Relaxed surfaces of Ir2Ni37O40 (P-1)

Miller indices refer to the conventional cell with roughly a = 10.7 Å, b = 6.6 Å, c = 11.5 Å, alpha = 86.8°, beta = 113.2°, gamma = 82.9°. A slab's termination, or an adsorbate's site, needn't be the most stable one. Unless it was free, the lattice is the bulk crystal's, which may come from another functional.

A (001) slab with CO added as an adsorbate (CIr2Ni37O41, net moment 2 μB), relaxed in r2SCAN+U with the first 32 atoms held:
81
Lattice="6.6223 0 0 1.3165 10.6087 0 0 0 22.7839" pbc="T T F"
Ir 0.007 0.006 5.858
O 4.636 0.662 5.984
Ni 2.662 1.362 6.022
O 0.66 1.998 5.982
Ni 5.292 2.692 6.021
O 3.306 3.324 5.976
Ni 1.341 4.014 6.01
O 5.966 4.644 5.972
Ni 3.98 5.312 6.009
O 1.988 5.976 5.971
Ni 6.619 6.608 6.007
O 4.647 7.296 5.974
Ni 2.668 7.931 6.02
O 7.291 8.621 5.981
Ni 5.297 9.261 6.021
O 3.313 9.957 5.983
O 0.003 0.003 7.821
O 2.633 1.329 8.037
O 5.292 2.648 8.047
O 1.32 3.987 8.037
O 3.969 5.306 8.044
O 6.617 6.625 8.035
O 2.646 7.965 8.046
O 5.304 9.284 8.036
Ni 4.645 0.661 8.114
Ni 0.655 1.983 8.109
Ni 3.306 3.316 8.073
Ni 5.957 4.638 8.066
Ni 1.985 5.976 8.066
Ni 4.637 7.3 8.073
Ni 7.291 8.633 8.108
Ni 3.301 9.956 8.114
O 4.512 0.718 10.141
Ni 2.577 1.298 10.143
O 0.686 2.105 10.145
Ni 5.307 2.597 10.144
O 3.317 3.334 10.144
Ni 1.324 3.993 10.147
O 5.944 4.642 10.146
Ni 3.966 5.305 10.144
O 1.988 5.968 10.145
Ni 6.607 6.617 10.145
O 4.614 7.276 10.144
Ni 2.624 8.013 10.144
O 7.246 8.505 10.143
Ni 5.354 9.312 10.147
O 3.42 9.892 10.143
Ni 4.652 0.645 12.17
Ni 0.635 1.953 12.177
O 5.285 2.652 12.243
Ni 3.294 3.308 12.212
Ni 5.949 4.635 12.222
O 3.963 5.304 12.249
Ni 1.973 5.971 12.221
Ni 4.626 7.296 12.212
O 2.64 7.956 12.241
Ni 7.282 8.651 12.177
Ni 3.264 9.956 12.17
O 2.641 1.327 12.255
O 1.313 3.978 12.262
O 6.613 6.63 12.26
O 5.284 9.28 12.255
O 7.928 10.607 12.508
O 4.636 0.641 14.297
Ni 2.642 1.356 14.262
O 0.636 1.969 14.298
Ni 5.263 2.686 14.26
O 3.285 3.312 14.318
Ni 1.316 4.006 14.287
O 5.947 4.632 14.32
Ni 3.953 5.299 14.281
O 1.964 5.968 14.319
Ni 6.59 6.592 14.284
O 4.627 7.289 14.316
Ni 2.644 7.912 14.259
O 7.277 8.632 14.298
Ni 5.268 9.243 14.262
O 3.278 9.96 14.295
Ir 7.926 10.605 14.564
C 7.923 10.603 16.387
O 7.919 10.601 17.541

A (001) slab with H2O added as an adsorbate (H2Ir2Ni37O41, net moment 2 μB), relaxed in r2SCAN+U with the first 32 atoms held:
82
Lattice="6.6223 0 0 1.3165 10.6087 0 0 0 22.7839" pbc="T T F"
Ir 0.007 0.006 5.858
O 4.636 0.662 5.984
Ni 2.662 1.362 6.022
O 0.66 1.998 5.982
Ni 5.292 2.692 6.021
O 3.306 3.324 5.976
Ni 1.341 4.014 6.01
O 5.966 4.644 5.972
Ni 3.98 5.312 6.009
O 1.988 5.976 5.971
Ni 6.619 6.608 6.007
O 4.647 7.296 5.974
Ni 2.668 7.931 6.02
O 7.291 8.621 5.981
Ni 5.297 9.261 6.021
O 3.313 9.957 5.983
O 0.003 0.003 7.821
O 2.633 1.329 8.037
O 5.292 2.648 8.047
O 1.32 3.987 8.037
O 3.969 5.306 8.044
O 6.617 6.625 8.035
O 2.646 7.965 8.046
O 5.304 9.284 8.036
Ni 4.645 0.661 8.114
Ni 0.655 1.983 8.109
Ni 3.306 3.316 8.073
Ni 5.957 4.638 8.066
Ni 1.985 5.976 8.066
Ni 4.637 7.3 8.073
Ni 7.291 8.633 8.108
Ni 3.301 9.956 8.114
O 4.508 0.719 10.141
Ni 2.574 1.298 10.143
O 0.684 2.105 10.147
Ni 5.307 2.597 10.145
O 3.317 3.333 10.146
Ni 1.325 3.993 10.147
O 5.944 4.639 10.146
Ni 3.967 5.305 10.145
O 1.99 5.969 10.145
Ni 6.607 6.616 10.143
O 4.614 7.277 10.144
Ni 2.625 8.014 10.144
O 7.246 8.504 10.139
Ni 5.355 9.312 10.148
O 3.419 9.893 10.145
Ni 4.642 0.649 12.171
Ni 0.635 1.959 12.182
O 5.294 2.65 12.246
Ni 3.296 3.309 12.215
Ni 5.95 4.635 12.223
O 3.965 5.304 12.245
Ni 1.976 5.973 12.222
Ni 4.628 7.298 12.215
O 2.646 7.964 12.243
Ni 7.28 8.641 12.175
Ni 3.272 9.953 12.176
O 2.619 1.326 12.259
O 1.316 3.978 12.259
O 6.613 6.622 12.251
O 5.284 9.282 12.253
O 7.92 10.601 12.452
O 4.624 0.666 14.295
Ni 2.658 1.356 14.265
Ni 5.267 2.684 14.266
O 3.292 3.321 14.32
Ni 1.318 4.008 14.28
O 5.949 4.638 14.326
Ni 3.959 5.305 14.277
O 1.971 5.968 14.319
Ni 6.597 6.605 14.276
O 4.628 7.291 14.321
Ni 2.644 7.92 14.263
O 7.279 8.611 14.292
Ni 5.288 9.256 14.264
O 0.655 1.997 14.393
O 3.309 9.954 14.379
Ir 6.622 0.003 14.454
O 0.217 0.137 16.624
H 0.427 1.082 16.687
H 2.382 10.294 16.743

A (001) slab with H2O added as an adsorbate (H2Ir2Ni37O41, net moment 2 μB), relaxed in r2SCAN+U with the first 32 atoms held:
82
Lattice="6.6223 0 0 1.3165 10.6087 0 0 0 22.7839" pbc="T T F"
Ir 0.007 0.006 5.858
O 4.636 0.662 5.984
Ni 2.662 1.362 6.022
O 0.66 1.998 5.982
Ni 5.292 2.692 6.021
O 3.306 3.324 5.976
Ni 1.341 4.014 6.01
O 5.966 4.644 5.972
Ni 3.98 5.312 6.009
O 1.988 5.976 5.971
Ni 6.619 6.608 6.007
O 4.647 7.296 5.974
Ni 2.668 7.931 6.02
O 7.291 8.621 5.981
Ni 5.297 9.261 6.021
O 3.313 9.957 5.983
O 0.003 0.003 7.821
O 2.633 1.329 8.037
O 5.292 2.648 8.047
O 1.32 3.987 8.037
O 3.969 5.306 8.044
O 6.617 6.625 8.035
O 2.646 7.965 8.046
O 5.304 9.284 8.036
Ni 4.645 0.661 8.114
Ni 0.655 1.983 8.109
Ni 3.306 3.316 8.073
Ni 5.957 4.638 8.066
Ni 1.985 5.976 8.066
Ni 4.637 7.3 8.073
Ni 7.291 8.633 8.108
Ni 3.301 9.956 8.114
O 4.512 0.717 10.141
Ni 2.575 1.3 10.141
O 0.685 2.107 10.145
Ni 5.307 2.599 10.144
O 3.316 3.334 10.145
Ni 3.966 5.304 10.146
O 1.989 5.969 10.148
Ni 6.607 6.613 10.143
O 4.615 7.276 10.143
Ni 2.624 8.011 10.143
O 7.246 8.503 10.142
Ni 5.355 9.31 10.144
O 3.419 9.892 10.143
Ni 1.325 3.996 10.154
O 5.944 4.64 10.151
Ni 4.63 0.654 12.169
O 2.63 1.323 12.248
Ni 0.643 1.98 12.179
O 5.288 2.651 12.238
Ni 3.293 3.31 12.218
Ni 5.95 4.631 12.234
O 3.964 5.306 12.245
Ni 1.973 5.968 12.232
Ni 4.623 7.295 12.212
O 2.637 7.961 12.239
Ni 7.275 8.627 12.176
O 5.296 9.279 12.247
Ni 3.285 9.95 12.17
O 1.314 3.987 12.282
O 6.61 6.617 12.251
O 7.925 10.599 12.461
O 4.617 0.647 14.296
Ni 2.632 1.351 14.264
O 0.63 1.969 14.281
Ni 5.26 2.666 14.258
O 3.31 3.303 14.305
Ni 1.333 3.983 14.349
Ni 3.945 5.302 14.274
O 1.97 5.995 14.341
Ni 6.585 6.617 14.266
O 4.624 7.295 14.314
Ni 2.642 7.931 14.263
O 7.263 8.605 14.308
Ni 5.267 9.255 14.262
O 3.293 9.952 14.302
O 5.907 4.653 14.367
Ir 7.922 10.6 14.426
H 6.735 4.465 16.194
O 1.021 4.217 16.457
H 1.482 5.062 16.548

A (001) slab with H2O added as an adsorbate (H2Ir2Ni37O41, net moment 2 μB), relaxed in r2SCAN+U with the first 32 atoms held:
82
Lattice="6.6223 0 0 1.3165 10.6087 0 0 0 22.7839" pbc="T T F"
Ir 0.007 0.006 5.858
O 4.636 0.662 5.984
Ni 2.662 1.362 6.022
O 0.66 1.998 5.982
Ni 5.292 2.692 6.021
O 3.306 3.324 5.976
Ni 1.341 4.014 6.01
O 5.966 4.644 5.972
Ni 3.98 5.312 6.009
O 1.988 5.976 5.971
Ni 6.619 6.608 6.007
O 4.647 7.296 5.974
Ni 2.668 7.931 6.02
O 7.291 8.621 5.981
Ni 5.297 9.261 6.021
O 3.313 9.957 5.983
O 0.003 0.003 7.821
O 2.633 1.329 8.037
O 5.292 2.648 8.047
O 1.32 3.987 8.037
O 3.969 5.306 8.044
O 6.617 6.625 8.035
O 2.646 7.965 8.046
O 5.304 9.284 8.036
Ni 4.645 0.661 8.114
Ni 0.655 1.983 8.109
Ni 3.306 3.316 8.073
Ni 5.957 4.638 8.066
Ni 1.985 5.976 8.066
Ni 4.637 7.3 8.073
Ni 7.291 8.633 8.108
Ni 3.301 9.956 8.114
O 4.512 0.717 10.141
Ni 2.575 1.298 10.14
O 0.685 2.107 10.144
Ni 5.307 2.597 10.143
O 3.317 3.334 10.143
Ni 1.326 3.997 10.145
O 5.943 4.64 10.145
Ni 3.965 5.306 10.144
Ni 6.607 6.615 10.144
O 4.614 7.276 10.148
O 7.248 8.504 10.143
Ni 5.355 9.309 10.145
O 3.418 9.891 10.144
O 1.99 5.972 10.15
Ni 2.625 8.012 10.152
Ni 4.63 0.652 12.169
O 2.629 1.33 12.245
Ni 0.642 1.975 12.177
O 5.288 2.646 12.239
Ni 3.295 3.308 12.212
Ni 5.949 4.631 12.22
O 3.96 5.306 12.245
Ni 1.976 5.975 12.234
Ni 4.622 7.295 12.223
Ni 7.278 8.628 12.179
O 5.292 9.278 12.244
Ni 3.285 9.949 12.175
O 1.317 3.988 12.253
O 6.615 6.616 12.251
O 2.638 7.959 12.27
O 6.611 0.003 12.463
O 4.623 0.65 14.298
Ni 2.643 1.345 14.262
O 0.645 1.985 14.307
Ni 5.267 2.666 14.265
O 3.292 3.309 14.314
Ni 1.309 3.98 14.278
O 5.94 4.625 14.318
Ni 3.963 5.278 14.267
Ni 6.588 6.593 14.271
O 4.647 7.269 14.331
Ni 2.639 7.951 14.331
O 7.239 8.622 14.284
Ni 5.272 9.251 14.255
O 3.308 9.98 14.295
O 1.955 5.924 14.368
Ir 7.928 10.6 14.428
H 2.304 6.693 16.163
O 2.63 7.574 16.44
H 3.581 7.451 16.564

A (001) slab with H2O added as an adsorbate (H2Ir2Ni37O41, net moment 2 μB), relaxed in r2SCAN+U with the first 32 atoms held:
82
Lattice="6.6223 0 0 1.3165 10.6087 0 0 0 22.7839" pbc="T T F"
Ir 0.007 0.006 5.858
O 4.636 0.662 5.984
Ni 2.662 1.362 6.022
O 0.66 1.998 5.982
Ni 5.292 2.692 6.021
O 3.306 3.324 5.976
Ni 1.341 4.014 6.01
O 5.966 4.644 5.972
Ni 3.98 5.312 6.009
O 1.988 5.976 5.971
Ni 6.619 6.608 6.007
O 4.647 7.296 5.974
Ni 2.668 7.931 6.02
O 7.291 8.621 5.981
Ni 5.297 9.261 6.021
O 3.313 9.957 5.983
O 0.003 0.003 7.821
O 2.633 1.329 8.037
O 5.292 2.648 8.047
O 1.32 3.987 8.037
O 3.969 5.306 8.044
O 6.617 6.625 8.035
O 2.646 7.965 8.046
O 5.304 9.284 8.036
Ni 4.645 0.661 8.114
Ni 0.655 1.983 8.109
Ni 3.306 3.316 8.073
Ni 5.957 4.638 8.066
Ni 1.985 5.976 8.066
Ni 4.637 7.3 8.073
Ni 7.291 8.633 8.108
Ni 3.301 9.956 8.114
O 4.507 0.728 10.145
Ni 2.578 1.298 10.143
O 0.685 2.113 10.126
Ni 5.299 2.604 10.147
Ni 6.607 6.613 10.145
O 4.616 7.275 10.143
Ni 2.628 8.016 10.144
O 7.247 8.498 10.129
Ni 5.358 9.313 10.149
O 3.426 9.897 10.14
O 3.315 3.331 10.157
Ni 1.324 3.996 10.156
O 5.943 4.633 10.152
Ni 3.967 5.305 10.151
O 1.989 5.961 10.15
Ni 0.61 1.894 12.104
Ni 4.651 0.646 12.175
Ni 3.284 3.306 12.232
Ni 5.952 4.63 12.238
Ni 1.975 5.974 12.225
Ni 4.634 7.304 12.215
O 2.655 7.954 12.236
Ni 7.291 8.658 12.155
Ni 3.273 9.953 12.178
O 2.593 1.343 12.293
O 5.312 2.641 12.279
O 1.296 3.934 12.298
O 3.961 5.299 12.253
O 6.618 6.622 12.254
O 5.287 9.29 12.253
O 7.93 10.599 12.383
O 7.311 8.69 14.244
O 4.637 0.697 14.293
Ni 2.699 1.323 14.308
Ni 5.213 2.713 14.308
O 3.276 3.332 14.328
Ni 1.327 4.065 14.321
O 5.943 4.655 14.334
Ni 3.962 5.337 14.286
O 1.969 6.002 14.314
Ni 6.6 6.634 14.275
O 4.645 7.309 14.313
Ni 2.657 7.964 14.262
Ni 5.308 9.278 14.272
O 3.322 9.974 14.332
Ir 0.014 0.047 14.465
O 0.654 2.088 14.823
H 0.575 1.852 15.793
O 6.639 0.312 16.475
H 2.039 10.403 16.877

A (001) slab with H2O added as an adsorbate (H2Ir2Ni37O41, net moment 2 μB), relaxed in r2SCAN+U with the first 32 atoms held:
82
Lattice="6.6223 0 0 1.3165 10.6087 0 0 0 22.7839" pbc="T T F"
Ir 0.007 0.006 5.858
O 4.636 0.662 5.984
Ni 2.662 1.362 6.022
O 0.66 1.998 5.982
Ni 5.292 2.692 6.021
O 3.306 3.324 5.976
Ni 1.341 4.014 6.01
O 5.966 4.644 5.972
Ni 3.98 5.312 6.009
O 1.988 5.976 5.971
Ni 6.619 6.608 6.007
O 4.647 7.296 5.974
Ni 2.668 7.931 6.02
O 7.291 8.621 5.981
Ni 5.297 9.261 6.021
O 3.313 9.957 5.983
O 0.003 0.003 7.821
O 2.633 1.329 8.037
O 5.292 2.648 8.047
O 1.32 3.987 8.037
O 3.969 5.306 8.044
O 6.617 6.625 8.035
O 2.646 7.965 8.046
O 5.304 9.284 8.036
Ni 4.645 0.661 8.114
Ni 0.655 1.983 8.109
Ni 3.306 3.316 8.073
Ni 5.957 4.638 8.066
Ni 1.985 5.976 8.066
Ni 4.637 7.3 8.073
Ni 7.291 8.633 8.108
Ni 3.301 9.956 8.114
O 4.507 0.72 10.14
Ni 2.574 1.298 10.143
O 0.685 2.105 10.147
Ni 5.308 2.597 10.145
O 3.318 3.333 10.147
Ni 1.325 3.994 10.147
O 5.944 4.639 10.145
Ni 3.968 5.306 10.144
O 1.991 5.969 10.145
Ni 6.608 6.615 10.143
O 4.615 7.277 10.144
Ni 2.625 8.014 10.144
O 7.246 8.503 10.138
Ni 5.355 9.312 10.147
O 3.419 9.893 10.145
Ni 4.641 0.65 12.169
Ni 0.636 1.959 12.183
O 5.297 2.65 12.246
Ni 3.298 3.309 12.215
Ni 5.952 4.635 12.223
O 3.966 5.304 12.245
Ni 1.978 5.974 12.221
Ni 4.63 7.299 12.215
O 2.648 7.966 12.244
Ni 7.28 8.64 12.173
Ni 3.271 9.954 12.176
O 2.618 1.325 12.26
O 1.318 3.977 12.258
O 6.615 6.622 12.25
O 5.282 9.283 12.252
O 7.916 10.601 12.448
O 4.63 0.667 14.291
Ni 2.666 1.358 14.267
Ni 5.272 2.684 14.266
O 3.297 3.323 14.318
Ni 1.322 4.008 14.279
O 5.953 4.639 14.324
Ni 3.963 5.306 14.277
O 1.975 5.969 14.318
Ni 6.601 6.606 14.275
O 4.632 7.292 14.319
Ni 2.648 7.921 14.264
O 7.285 8.612 14.288
Ni 5.295 9.257 14.262
Ir 0.008 0.005 14.449
O 0.663 1.997 14.402
O 3.315 9.958 14.393
O 0.284 0.151 16.605
H 0.477 1.101 16.647
H 2.468 10.33 16.666

A (001) slab (Ir2Ni37O40, net moment 2 μB), relaxed in r2SCAN+U with the first 32 atoms held:
79
Lattice="6.6223 0 0 1.3165 10.6087 0 0 0 22.7839" pbc="T T F"
Ir 0.007 0.006 5.858
O 4.636 0.662 5.984
Ni 2.662 1.362 6.022
O 0.66 1.998 5.982
Ni 5.292 2.692 6.021
O 3.306 3.324 5.976
Ni 1.341 4.014 6.01
O 5.966 4.644 5.972
Ni 3.98 5.312 6.009
O 1.988 5.976 5.971
Ni 6.619 6.608 6.007
O 4.647 7.296 5.974
Ni 2.668 7.931 6.02
O 7.291 8.621 5.981
Ni 5.297 9.261 6.021
O 3.313 9.957 5.983
O 0.003 0.003 7.821
O 2.633 1.329 8.037
O 5.292 2.648 8.047
O 1.32 3.987 8.037
O 3.969 5.306 8.044
O 6.617 6.625 8.035
O 2.646 7.965 8.046
O 5.304 9.284 8.036
Ni 4.645 0.661 8.114
Ni 0.655 1.983 8.109
Ni 3.306 3.316 8.073
Ni 5.957 4.638 8.066
Ni 1.985 5.976 8.066
Ni 4.637 7.3 8.073
Ni 7.291 8.633 8.108
Ni 3.301 9.956 8.114
O 4.511 0.717 10.144
Ni 2.575 1.299 10.142
O 0.684 2.105 10.146
Ni 5.306 2.598 10.145
O 3.317 3.333 10.145
Ni 1.325 3.995 10.146
O 5.943 4.64 10.145
Ni 3.966 5.305 10.145
O 1.989 5.97 10.144
Ni 6.607 6.615 10.144
O 4.615 7.277 10.144
Ni 2.625 8.012 10.144
O 7.247 8.505 10.143
Ni 5.356 9.311 10.146
O 3.42 9.893 10.145
Ni 4.63 0.654 12.175
Ni 0.641 1.976 12.181
O 5.286 2.645 12.243
Ni 3.295 3.31 12.216
Ni 5.947 4.634 12.224
O 3.963 5.304 12.245
Ni 1.975 5.972 12.223
Ni 4.626 7.294 12.216
O 2.639 7.962 12.242
Ni 7.277 8.628 12.18
Ni 3.287 9.949 12.174
O 2.627 1.325 12.253
O 1.315 3.984 12.254
O 6.611 6.624 12.252
O 5.298 9.281 12.252
O 7.929 10.607 12.468
O 4.618 0.652 14.305
Ni 2.636 1.349 14.267
O 0.641 1.987 14.308
Ni 5.264 2.679 14.269
O 3.286 3.314 14.315
Ni 1.313 4.001 14.281
O 5.944 4.634 14.318
Ni 3.952 5.298 14.28
O 1.966 5.966 14.317
Ni 6.592 6.595 14.279
O 4.625 7.286 14.314
Ni 2.641 7.918 14.268
O 7.271 8.612 14.306
Ni 5.271 9.248 14.266
O 3.294 9.948 14.305
Ir 7.925 10.604 14.433
